Relaxed structures: R-3m Sb(0001) on Fm-3m PbS(111)

2 cells of Sb(0001) on 2 of PbS(111), with [1-210] along [10-1]; the film is strained by −2.9% and −2.9% in the plane and +4.0% along its normal. The learned potential PET-MAD placed the film on the substrate, for up to three pairs of terminations. DFT then relaxed up to 6 Å on each side of the interface, with the rest of the substrate held and the rest of the film rigid, and the same atoms of each slab alone.

The strained slab of R-3m Sb(0001) alone (Sb16), relaxed in r2SCAN+rVV10:
16
Lattice="4.2033 0 0 0 7.2804 0 0 0 26.88" pbc="T T F"
Sb 0 2.435 6.726
Sb 2.1 6.076 6.727
Sb 2.102 1.225 8.289
Sb 4.203 4.865 8.289
Sb 0 0.007 10.705
Sb 2.102 3.648 10.705
Sb 4.203 2.436 12.261
Sb 2.101 6.076 12.261
Sb 2.102 1.22 14.608
Sb 0 4.86 14.608
Sb 4.202 0.009 16.168
Sb 2.1 3.65 16.168
Sb 0.005 2.427 18.589
Sb 2.107 6.067 18.589
Sb 2.106 1.217 20.154
Sb 0.004 4.857 20.154
